Relaxed surfaces of B4C36Zr21Sc15 (P4mm)

Miller indices refer to the conventional cell with roughly a = 6.7 Å, c = 21.9 Å. A slab's termination, or an adsorbate's site, needn't be the most stable one. Unless it was free, the lattice is the bulk crystal's, which may come from another functional.

A (001) slab (4 B, 36 C, 15 Sc and 21 Zr atoms), relaxed in r2SCAN with the first 40 atoms held:
76
Lattice="6.6549 0 0 0 6.6549 0 0 0 34.6756" pbc="T T F"
Zr 0 0 12.226
Zr 3.327 0 12.22
C 1.665 1.665 12.246
C 4.99 1.665 12.246
Zr 0 3.327 12.22
Zr 3.327 3.327 12.228
C 1.665 4.99 12.246
C 4.99 4.99 12.246
C 0 0 14.588
C 3.327 0 14.614
Zr 1.659 1.659 14.588
Zr 4.996 1.659 14.588
C 0 3.327 14.614
C 3.327 3.327 14.599
Zr 1.659 4.996 14.588
Zr 4.996 4.996 14.588
Sc 0 0 16.938
Zr 3.327 0 16.929
Zr 0 3.327 16.929
Zr 3.327 3.327 16.924
C 1.673 1.673 16.974
C 4.982 1.673 16.974
C 1.673 4.982 16.974
C 4.982 4.982 16.974
C 3.327 0 19.335
Zr 1.659 1.659 19.259
Zr 4.996 1.659 19.259
C 0 3.327 19.335
C 3.327 3.327 19.338
Zr 1.659 4.996 19.259
Zr 4.996 4.996 19.259
C 0 0 19.361
Sc 3.327 0 21.54
Sc 0 3.327 21.54
Sc 3.327 3.327 21.529
Sc 0 0 21.551
C 1.669 1.669 21.716
C 4.986 1.669 21.716
C 1.669 4.986 21.716
C 4.986 4.986 21.716
Sc 0 0 7.546
Sc 3.327 0 7.557
C 1.686 1.686 7.581
C 4.969 1.686 7.581
Sc 0 3.327 7.557
Zr 3.327 3.327 7.562
C 1.686 4.969 7.581
C 4.969 4.969 7.581
C 0 0 9.891
C 3.327 0 9.913
Zr 1.658 1.658 9.854
Zr 4.997 1.658 9.854
C 0 3.327 9.913
C 3.327 3.327 9.857
Zr 1.658 4.997 9.854
Zr 4.997 4.997 9.854
B 1.66 1.66 23.176
B 4.995 1.66 23.176
B 1.66 4.995 23.176
B 4.995 4.995 23.176
C 1.657 1.657 24.629
C 4.998 1.657 24.629
C 1.657 4.998 24.629
C 4.998 4.998 24.629
Zr 0 0 24.899
Sc 3.327 0 24.922
Sc 0 3.327 24.922
Sc 3.327 3.327 24.884
C 0 0 26.939
C 3.327 0 27.04
C 0 3.327 27.04
C 3.327 3.327 26.99
Sc 1.683 1.683 27.091
Sc 4.972 1.683 27.091
Sc 1.683 4.972 27.091
Sc 4.972 4.972 27.091
